Relaxed structures: C2/c LiTa3O8(110) on F-43m CdS(110)

2 cells of LiTa3O8(110) on 3 of CdS(110), with [1-10] along [1-1-2]; the film is strained by +1.0% and −3.3% in the plane and +1.0% along its normal. The learned potential PET-MAD placed the film on the substrate, for up to three pairs of terminations. DFT then relaxed up to 6 Å on each side of the interface, with the rest of the substrate held and the rest of the film rigid, and the same atoms of each slab alone.

The interface (33 Cd, 12 Li, 96 O, 33 S and 36 Ta atoms), relaxed in r2SCAN+rVV10:
210
Lattice="4.1451 5.862 0 -8.2902 5.862 0 0 0 60.48" pbc="T T F"
S -2.065 1.59 7.203
S -6.21 7.452 7.203
S -2.065 7.452 7.203
Cd 0.007 0.443 7.851
Cd -4.138 6.305 7.851
Cd 0.007 6.305 7.851
Cd -2.067 2.965 9.3
Cd 2.078 2.965 9.3
Cd -2.067 8.827 9.3
S -4.14 4.418 9.469
S 0.005 4.418 9.469
S -4.14 10.28 9.469
S -2.069 1.511 11.44
S -6.214 7.373 11.44
S -2.069 7.373 11.44
Cd 0.003 0.048 11.534
Cd -4.142 5.91 11.534
Cd 0.003 5.91 11.534
Cd -2.072 2.931 13.544
Cd 2.072 2.931 13.544
S -4.145 4.396 13.544
S 0 4.397 13.544
Cd -2.072 8.793 13.544
S -4.145 10.258 13.544
Cd 0 0 15.617
S -2.073 1.466 15.617
Cd -4.145 5.862 15.617
Cd 0 5.862 15.617
S -6.218 7.327 15.617
S -2.073 7.328 15.617
Cd -2.072 2.931 17.69
Cd 2.072 2.931 17.69
S -4.145 4.396 17.69
S 0 4.397 17.69
Cd -2.072 8.793 17.69
S -4.145 10.258 17.69
Cd 0 0 19.762
S -2.073 1.466 19.762
Cd -4.145 5.862 19.762
Cd 0 5.862 19.762
S -6.218 7.327 19.762
S -2.073 7.328 19.762
Cd -2.072 2.931 21.835
Cd 2.072 2.931 21.835
S -4.145 4.396 21.835
S 0 4.397 21.835
Cd -2.072 8.793 21.835
S -4.145 10.258 21.835
Cd -8.219 5.842 23.911
Cd -4.134 5.862 23.908
Cd -0.028 5.908 23.852
S -6.186 7.348 23.878
S 2.111 7.277 23.853
S -2.091 7.37 23.97
Cd -2.049 2.945 25.855
S -4.169 4.294 25.899
S 0.048 4.386 25.911
Cd -6.085 8.89 25.889
S -4.058 10.362 26.062
Cd -2.126 8.705 26.197
Cd -0.024 6.255 27.539
Cd 0.09 0.454 27.84
S -5.942 7.36 27.839
Cd -3.988 5.783 27.906
S -2.101 1.638 28.008
S -2.064 7.326 28.312
Li -2.342 3.329 29.678
O -3.998 4.295 29.741
O 0.175 0.906 30.102
Li -6.245 7.572 30.099
O -1.084 3.401 31.161
O -5.197 6.463 31.211
Ta -4.409 4.769 31.441
Ta -0.279 1.707 31.636
O 1.514 2.608 31.837
O -2.679 5.591 31.877
O -1.994 9.871 31.924
O 2.119 6.849 32.006
O -3.419 3.262 32.548
O -0.036 5.567 32.696
Ta -1.531 4.463 32.81
O -7.491 6.245 32.807
O -4.116 8.493 32.753
Ta -5.634 7.425 32.936
Ta 0.661 7.277 33.156
Ta -3.391 10.201 33.163
O -0.633 2.767 33.707
O -4.792 5.72 33.725
O 3.05 4.75 33.821
O -1.151 7.692 33.821
O -2.206 4.962 34.56
O -6.301 7.985 34.644
O 1.477 6.982 34.806
O -2.629 9.906 34.827
Ta 0.227 2.451 35.431
Ta -3.905 5.362 35.422
Ta 2.373 5.203 35.513
Ta -1.786 8.131 35.542
O 0.688 4.364 35.58
O -3.453 7.275 35.591
O 0.016 0.507 35.705
O -4.13 3.423 35.701
O -1.391 2.897 36.431
O -5.537 5.828 36.431
O -0.677 6.984 36.513
O -4.822 9.915 36.513
Li -0.953 5.001 36.781
Li -5.098 7.932 36.781
Ta 1.089 7.88 36.839
Ta -3.056 10.811 36.839
O 1.928 6.244 37.237
O -2.217 9.175 37.237
O 1.158 2.346 37.327
O -2.987 5.277 37.327
O -3.477 2.636 38.54
O -7.622 5.567 38.54
O -0.1 4.601 38.629
O -4.245 7.532 38.629
Ta 0.738 2.965 39.028
Ta -3.407 5.896 39.028
Li 2.776 5.844 39.09
Li -1.369 8.775 39.09
O -0.926 2.086 39.435
O 2.506 3.86 39.352
O -5.071 5.017 39.435
O -1.639 6.791 39.352
O -2.337 4.493 40.162
O 1.125 6.508 40.246
O -6.482 7.424 40.162
O -3.02 9.439 40.246
Ta -0.522 5.62 40.348
Ta -4.667 8.551 40.348
Ta -2.578 2.566 40.383
Ta -6.723 5.497 40.383
O 0.346 3.881 41.079
O 3.928 5.832 41.149
O -3.799 6.812 41.079
O -0.217 8.763 41.149
O -1.77 2.235 42.13
O -5.915 5.166 42.13
O -1.206 6.141 42.059
O -5.351 9.072 42.059
Ta 1.156 3.546 42.824
Ta -2.99 6.477 42.824
Ta 3.242 6.356 42.86
Ta -0.903 9.287 42.86
O 0.913 1.62 43.046
O -3.232 4.551 43.046
O 1.598 5.467 42.963
O -2.547 8.398 42.963
O -0.498 4.028 43.772
O -4.643 6.959 43.772
O 0.217 8.115 43.854
O -3.928 11.046 43.854
Li -0.059 6.132 44.122
Li -4.204 9.063 44.122
Ta -2.162 3.15 44.18
Ta -6.307 6.081 44.18
O -1.323 1.514 44.579
O -5.468 4.445 44.579
O 2.052 3.477 44.668
O -2.093 6.408 44.668
O -2.583 3.768 45.881
O -6.728 6.699 45.881
O 0.794 5.733 45.97
O -3.351 8.664 45.97
Li -0.476 1.113 46.431
Li -4.621 4.045 46.431
Ta 1.632 4.097 46.37
Ta -2.513 7.027 46.37
O 3.4 4.992 46.693
O -0.745 7.923 46.693
O -0.032 3.218 46.776
O -4.177 6.149 46.776
O -1.443 5.622 47.513
O -5.588 8.553 47.513
O -2.103 1.768 47.611
O -6.248 4.699 47.611
Ta 0.371 6.787 47.675
Ta -3.774 9.718 47.675
Ta -1.642 3.686 47.794
Ta -5.787 6.617 47.794
O 1.216 5 48.376
O -2.929 7.931 48.376
O 0.766 1.083 48.622
O -3.379 4.014 48.622
O -0.29 7.218 49.384
O -4.435 10.149 49.384
O -0.771 3.32 49.493
O -4.916 6.251 49.493
Ta 2.012 4.687 50.031
Ta -2.133 7.618 50.031
Ta 0.085 1.633 50.343
Ta -4.06 4.564 50.343
O 1.972 2.819 50.526
O -2.173 5.75 50.526
O 2.736 6.393 50.476
O -1.409 9.324 50.476
O 0.618 5.081 51.255
O -3.527 8.012 51.255
O -2.939 3.532 51.454
O -7.085 6.463 51.454
Ta -1.133 4.372 51.707
Ta -5.278 7.303 51.707
O -0.381 2.638 52.027
O -4.526 5.569 52.027
Li 0.754 1.806 53.217
Li -3.391 4.737 53.217
O -1.553 4.992 53.313
O -5.698 7.923 53.313

The strained slab of C2/c LiTa3O8(110) alone (12 Li, 96 O and 36 Ta atoms), relaxed in r2SCAN+rVV10:
144
Lattice="4.1451 5.862 0 -8.2902 5.862 0 0 0 38.4" pbc="T T F"
O 0.154 1.111 7.496
O -3.991 4.041 7.496
Li -2.142 4.33 7.569
Li -6.287 7.264 7.57
O -1.02 3.46 8.771
O -5.166 6.391 8.771
Ta -0.266 1.732 9.101
Ta -4.411 4.662 9.101
O 1.542 2.571 9.359
O -2.604 5.502 9.359
O 2.132 6.873 9.549
O -2.013 9.804 9.549
O -3.366 3.278 10.278
O 0.008 5.556 10.335
O -7.511 6.209 10.278
O -4.137 8.487 10.335
Ta -1.49 4.458 10.466
Ta -5.635 7.389 10.466
Ta 0.729 7.265 10.763
Ta -3.416 10.196 10.763
O -0.624 2.774 11.311
O -4.769 5.705 11.311
O 3.037 4.744 11.418
O -1.108 7.675 11.418
O -2.17 5.01 12.183
O -6.315 7.941 12.183
O 1.522 6.97 12.418
O -2.623 9.901 12.418
Ta 0.249 2.434 13.021
Ta -3.896 5.365 13.021
Ta 2.385 5.191 13.125
Ta -1.76 8.122 13.125
O 0.708 4.346 13.187
O -3.437 7.277 13.187
O 0.038 0.49 13.298
O -4.107 3.421 13.298
O -1.371 2.887 14.028
O -5.516 5.818 14.028
O -0.656 6.974 14.111
O -4.802 9.905 14.111
Li -0.932 4.991 14.379
Li -5.077 7.922 14.379
Ta 1.11 7.871 14.436
Ta -3.035 10.802 14.436
O 1.949 6.235 14.835
O -2.196 9.166 14.835
O 1.179 2.336 14.924
O -2.966 5.267 14.924
O -3.456 2.627 16.138
O -7.601 5.558 16.138
O -0.08 4.592 16.227
O -4.224 7.523 16.227
Ta 0.759 2.955 16.626
Ta -3.386 5.887 16.626
Li 2.796 5.835 16.688
Li -1.349 8.766 16.688
O -0.905 2.077 17.033
O 2.527 3.851 16.95
O -5.05 5.008 17.033
O -1.618 6.782 16.95
O -2.317 4.484 17.76
O 1.146 6.499 17.844
O -6.462 7.415 17.76
O -2.999 9.43 17.844
Ta -0.501 5.611 17.946
Ta -4.646 8.542 17.946
Ta -2.558 2.556 17.98
Ta -6.703 5.487 17.98
O 0.367 3.872 18.677
O 3.949 5.823 18.747
O -3.778 6.803 18.677
O -0.196 8.754 18.747
O -1.749 2.225 19.728
O -5.894 5.156 19.728
O -1.186 6.131 19.657
O -5.331 9.062 19.657
Ta 1.176 3.537 20.422
Ta -2.969 6.468 20.422
Ta 3.262 6.347 20.458
Ta -0.883 9.278 20.458
O 0.934 1.611 20.644
O -3.211 4.542 20.644
O 1.619 5.458 20.56
O -2.526 8.389 20.56
O -0.477 4.019 21.37
O -4.622 6.95 21.37
O 0.237 8.106 21.452
O -3.908 11.037 21.452
Li -0.038 6.123 21.72
Li -4.183 9.054 21.72
Ta -2.142 3.14 21.777
Ta -6.287 6.071 21.777
O -1.302 1.504 22.177
O -5.447 4.436 22.177
O 2.073 3.468 22.265
O -2.072 6.399 22.265
O -2.562 3.759 23.479
O -6.708 6.69 23.479
O 0.814 5.723 23.568
O -3.331 8.654 23.568
Li -0.455 1.104 24.029
Li -4.6 4.035 24.029
Ta 1.653 4.087 23.967
Ta -2.492 7.018 23.967
O 3.421 4.982 24.291
O -0.724 7.913 24.291
O -0.011 3.208 24.374
O -4.156 6.139 24.374
O -1.423 5.612 25.111
O -5.568 8.543 25.111
O -2.082 1.759 25.208
O -6.227 4.69 25.208
Ta 0.392 6.778 25.273
Ta -3.753 9.709 25.273
Ta -1.621 3.677 25.392
Ta -5.766 6.608 25.392
O 1.236 4.99 25.973
O -2.909 7.921 25.973
O -3.359 4.004 26.22
O -7.504 6.935 26.22
O -0.269 7.208 26.982
O -4.414 10.139 26.982
O -0.75 3.311 27.091
O -4.895 6.242 27.091
Ta 2.033 4.678 27.628
Ta -2.112 7.609 27.628
Ta 0.106 1.624 27.941
Ta -4.039 4.555 27.941
O -2.153 5.74 28.123
O 2.757 6.384 28.073
O -6.298 8.671 28.123
O -1.388 9.315 28.073
O 0.639 5.072 28.853
O -3.506 8.003 28.853
O -2.919 3.523 29.052
O -7.064 6.454 29.052
Ta -1.112 4.363 29.305
Ta -5.257 7.294 29.305
O -0.361 2.628 29.625
O -4.506 5.559 29.625
Li 0.775 1.797 30.815
Li -3.37 4.728 30.815
O -1.532 4.982 30.911
O -5.677 7.913 30.911

The interface (33 Cd, 12 Li, 96 O, 33 S and 36 Ta atoms), relaxed in r2SCAN+rVV10:
210
Lattice="4.1451 5.862 0 -8.2902 5.862 0 0 0 60.48" pbc="T T F"
S -2.065 1.59 7.402
S -6.21 7.452 7.402
S -2.065 7.452 7.402
Cd 0.007 0.443 8.051
Cd -4.138 6.305 8.051
Cd 0.007 6.305 8.051
Cd -2.067 2.965 9.499
Cd 2.078 2.965 9.499
Cd -2.067 8.827 9.499
S -4.14 4.418 9.668
S 0.005 4.418 9.668
S -4.14 10.28 9.668
S -2.069 1.511 11.639
S -6.214 7.373 11.639
S -2.069 7.373 11.639
Cd 0.003 0.048 11.734
Cd -4.142 5.91 11.734
Cd 0.003 5.91 11.734
Cd -2.072 2.931 13.744
Cd 2.072 2.931 13.744
S -4.145 4.396 13.744
S 0 4.397 13.744
Cd -2.072 8.793 13.744
S -4.145 10.258 13.744
Cd 0 0 15.816
S -2.073 1.466 15.816
Cd -4.145 5.862 15.816
Cd 0 5.862 15.816
S -6.218 7.327 15.816
S -2.073 7.328 15.816
Cd -2.072 2.931 17.889
Cd 2.072 2.931 17.889
S -4.145 4.396 17.889
S 0 4.397 17.889
Cd -2.072 8.793 17.889
S -4.145 10.258 17.889
Cd 0 0 19.961
S -2.073 1.466 19.961
Cd -4.145 5.862 19.961
Cd 0 5.862 19.961
S -6.218 7.327 19.961
S -2.073 7.328 19.961
Cd -2.072 2.931 22.034
Cd 2.072 2.931 22.034
S -4.145 4.396 22.034
S 0 4.397 22.034
Cd -2.072 8.793 22.034
S -4.145 10.258 22.034
Cd 0.001 0.028 24.062
S -2.052 1.51 24.107
Cd -4.157 5.899 24.057
Cd 0.03 5.903 24.055
S -2.064 7.336 24.119
S -6.23 7.363 24.174
S -4.181 10.174 26.048
S -4.16 4.371 26.108
S 0.086 4.463 26.147
Cd -1.991 3.02 26.165
Cd -2.093 8.764 26.263
Cd -6.253 8.735 26.368
Cd -4.125 6.19 27.78
Cd 0.129 6.299 27.833
Cd -0.058 0.084 27.91
S -1.905 1.709 28.263
S -2.076 7.384 28.354
S -6.252 7.272 28.488
O -3.955 9.931 29.447
O 0.355 5.987 30.101
Li -6.892 7.15 30.878
O -0.611 8.881 31.011
O 3.57 6.154 31.086
Ta -4.055 10.242 31.158
Ta 0.145 7.153 31.403
O -6.415 5.256 31.562
O 2.507 3.629 31.715
O -2.272 2.331 31.764
Li -2.052 4.327 31.849
O -1.591 6.425 31.94
O -3.01 8.768 32.303
O 0.456 2.285 32.485
Ta -5.302 4.079 32.516
O -3.754 5.198 32.459
Ta -1.097 1.217 32.735
O 1.232 5.919 32.673
Ta 1.16 4.018 32.971
Ta -3.106 6.954 32.971
O -0.262 8.292 33.549
O -0.753 4.362 33.554
O -4.93 7.316 33.598
O -4.439 11.225 33.576
O -5.978 4.601 34.303
O -1.734 1.78 34.487
O 1.889 3.66 34.629
O -2.3 6.609 34.617
Ta 0.629 7.94 35.213
Ta -3.497 10.846 35.201
Ta -1.382 4.832 35.324
O -3.061 4.007 35.387
O -7.202 6.906 35.396
Ta -5.541 7.755 35.352
O 0.4 5.984 35.478
O -3.739 8.9 35.486
O 3.147 5.453 36.228
O -0.998 8.384 36.228
O -0.284 3.678 36.31
O -4.429 6.609 36.31
Li -0.559 1.695 36.578
Li -4.705 4.626 36.578
Ta 1.482 4.575 36.636
Ta -2.663 7.506 36.636
O -1.824 5.87 37.035
O -5.969 8.801 37.035
O -2.593 1.971 37.124
O -6.739 4.902 37.124
O 1.061 5.193 38.337
O -3.084 8.124 38.337
O 0.293 1.296 38.426
O -3.852 4.227 38.426
Ta -3.013 2.591 38.826
Ta -7.158 5.522 38.826
Li -0.976 5.47 38.887
Li -5.121 8.401 38.887
O -1.245 3.486 39.15
O -5.391 6.417 39.15
O -0.533 7.574 39.233
O -4.678 10.505 39.233
O 1.518 3.203 40.044
O -2.627 6.134 40.044
O 2.201 7.05 39.96
O -1.944 9.981 39.96
Ta -0.129 2.315 40.145
Ta -4.274 5.246 40.145
Ta 1.96 5.122 40.18
Ta -2.185 8.053 40.18
O -3.406 3.507 40.876
O 0.176 5.458 40.947
O -7.551 6.438 40.876
O -3.969 8.389 40.947
O -0.813 2.836 41.856
O 2.768 4.791 41.928
O -4.958 5.766 41.856
O -1.377 7.722 41.928
Ta -2.596 3.172 42.622
Ta -6.741 6.103 42.622
Ta -0.51 5.982 42.658
Ta -4.655 8.913 42.658
O -2.154 5.093 42.76
O 1.306 7.108 42.844
O -6.299 8.024 42.76
O -2.839 10.039 42.844
O -0.104 0.723 43.569
O -4.249 3.654 43.569
O 0.61 4.81 43.651
O -3.535 7.741 43.651
Li 0.334 2.827 43.919
Li -3.811 5.758 43.919
Ta 2.376 5.706 43.977
Ta -1.769 8.637 43.977
O -0.93 7.002 44.376
O -5.075 9.933 44.376
O -1.7 3.103 44.465
O -5.845 6.034 44.465
O 1.955 6.325 45.678
O -2.19 9.255 45.678
O 1.187 2.427 45.768
O -2.958 5.358 45.768
Ta -2.119 3.722 46.167
Li -0.082 6.601 46.228
Ta -6.265 6.653 46.167
Li -4.227 9.532 46.228
O -0.352 4.617 46.491
O -4.497 7.548 46.491
O -3.784 2.843 46.574
O -7.929 5.774 46.574
O -1.042 2.336 47.342
O -5.187 5.267 47.342
O 2.424 4.307 47.404
O -1.721 7.238 47.404
Ta 0.759 3.477 47.458
Ta -3.386 6.407 47.458
Ta 2.879 6.239 47.614
Ta -1.266 9.17 47.614
O -2.522 4.621 48.159
O -6.667 7.552 48.159
O 1.163 6.562 48.416
O -2.982 9.493 48.416
O 3.809 5.836 49.232
O -0.336 8.767 49.232
O 0.156 3.92 49.253
O -3.989 6.851 49.253
Ta -1.756 4.245 49.803
Ta -5.901 7.176 49.803
Ta 0.5 7.098 50.21
Ta -3.645 10.029 50.21
O -1.795 2.406 50.335
O -5.94 5.337 50.335
O -1.058 6.003 50.279
O -5.203 8.934 50.279
Li 1.439 3.96 50.872
Li -2.706 6.891 50.872
O 0.993 1.837 50.973
O -3.153 4.768 50.973
O 1.651 5.913 51.127
O -2.494 8.844 51.127
Ta -0.748 1.035 51.552
Ta -4.893 3.966 51.552
O 0.04 8.096 51.764
O -4.105 11.027 51.764
O -0.939 1.742 53.106
O -5.084 4.673 53.106

The strained slab of C2/c LiTa3O8(110) alone (12 Li, 96 O and 36 Ta atoms), relaxed in r2SCAN+rVV10:
144
Lattice="4.1451 5.862 0 -8.2902 5.862 0 0 0 38.4" pbc="T T F"
O 0.35 6.566 7.49
O -3.791 9.494 7.492
O 3.466 6.034 8.842
O -0.68 8.965 8.842
Ta 0.126 7.243 9.049
Ta -4.018 10.173 9.049
O -2.274 2.353 9.499
O -6.42 5.285 9.499
O -1.613 6.418 9.62
O -5.758 9.349 9.62
Li -2.068 4.304 9.708
Li -6.213 7.235 9.707
O 0.435 2.245 10.338
O -3.711 5.176 10.338
O 1.169 5.85 10.264
O -2.976 8.781 10.265
Ta -1.129 1.16 10.416
Ta -5.274 4.091 10.416
Ta 1.132 4.007 10.784
Ta -3.014 6.938 10.785
O -0.78 4.339 11.356
O -4.925 7.27 11.356
O -0.294 8.288 11.381
O -4.439 11.219 11.381
O -1.797 1.694 12.199
O -5.942 4.625 12.2
O 1.886 3.647 12.436
O -2.259 6.578 12.436
Ta 0.639 7.902 13.01
Ta -3.506 10.833 13.011
Ta -1.381 4.797 13.143
Ta -5.526 7.728 13.143
O -3.052 3.967 13.202
O -7.197 6.898 13.202
O 0.405 5.938 13.274
O -3.74 8.869 13.274
O 3.149 5.422 14.034
O -0.996 8.353 14.034
O -0.282 3.647 14.117
O -4.427 6.578 14.117
Li -0.557 1.664 14.385
Ta 1.484 4.543 14.442
Li -4.702 4.595 14.385
Ta -2.661 7.474 14.442
O -1.821 5.839 14.841
O -5.966 8.77 14.841
O -2.591 1.94 14.93
O -6.736 4.871 14.93
O 1.063 5.162 16.144
O -3.082 8.092 16.144
O 0.295 1.264 16.233
O -3.85 4.195 16.233
Ta -3.011 2.559 16.632
Ta -7.156 5.49 16.632
Li -0.974 5.438 16.693
Li -5.119 8.369 16.693
O -1.243 3.454 16.956
O -5.388 6.385 16.956
O -0.53 7.542 17.039
O -4.675 10.473 17.039
O 2.203 7.019 17.766
O -1.942 9.95 17.766
O 1.521 3.171 17.85
O -2.624 6.102 17.85
Ta -0.126 2.283 17.952
Ta 1.962 5.091 17.986
Ta -4.271 5.214 17.952
Ta -2.183 8.022 17.986
O -3.404 3.475 18.683
O -7.549 6.406 18.683
O 0.178 5.426 18.753
O -3.967 8.357 18.753
O -0.811 2.804 19.663
O 2.771 4.76 19.734
O -4.956 5.735 19.663
O -1.375 7.691 19.734
Ta -2.594 3.14 20.428
Ta -6.739 6.072 20.428
Ta -0.508 5.951 20.464
Ta -4.653 8.882 20.464
O -2.151 5.061 20.566
O 1.309 7.076 20.65
O -6.296 7.992 20.566
O -2.836 10.007 20.65
O -0.102 0.691 21.375
O -4.247 3.622 21.375
O 0.612 4.778 21.458
O -3.533 7.709 21.458
Li 0.337 2.796 21.726
Li -3.808 5.726 21.726
Ta 2.378 5.675 21.783
Ta -1.767 8.606 21.783
O -0.928 6.97 22.182
O -5.073 9.901 22.182
O -1.697 3.071 22.271
O -5.842 6.002 22.271
O 1.957 6.293 23.485
O -2.188 9.224 23.485
O 1.189 2.396 23.574
O -2.956 5.327 23.574
Ta -2.117 3.691 23.973
Ta -6.262 6.622 23.973
Li -0.08 6.57 24.035
Li -4.225 9.501 24.035
O -0.349 4.586 24.297
O -4.495 7.517 24.297
O -3.781 2.812 24.38
O -7.927 5.743 24.38
O -1.039 2.304 25.148
O -5.184 5.235 25.148
O 2.426 4.275 25.211
O -1.719 7.206 25.211
Ta 0.761 3.445 25.265
Ta -3.384 6.376 25.265
Ta 2.881 6.207 25.42
Ta -1.264 9.138 25.42
O -2.52 4.59 25.965
O -6.665 7.521 25.965
O 1.165 6.531 26.222
O -2.98 9.462 26.222
O 3.811 5.804 27.038
O -0.334 8.735 27.038
O 0.159 3.888 27.059
O -3.986 6.819 27.059
Ta -1.754 4.213 27.61
Ta -5.899 7.144 27.61
Ta 0.502 7.066 28.016
Ta -3.643 9.997 28.016
O -1.793 2.375 28.141
O -5.938 5.306 28.141
O -1.055 5.971 28.085
O -5.2 8.902 28.085
Li 1.441 3.929 28.679
Li -2.704 6.86 28.679
O 0.995 1.806 28.779
O -3.15 4.737 28.779
O 1.654 5.882 28.933
O -2.491 8.813 28.933
Ta -0.745 1.004 29.358
Ta -4.891 3.935 29.358
O 0.042 8.065 29.571
O -4.103 10.996 29.571
O -0.937 1.71 30.913
O -5.082 4.641 30.913
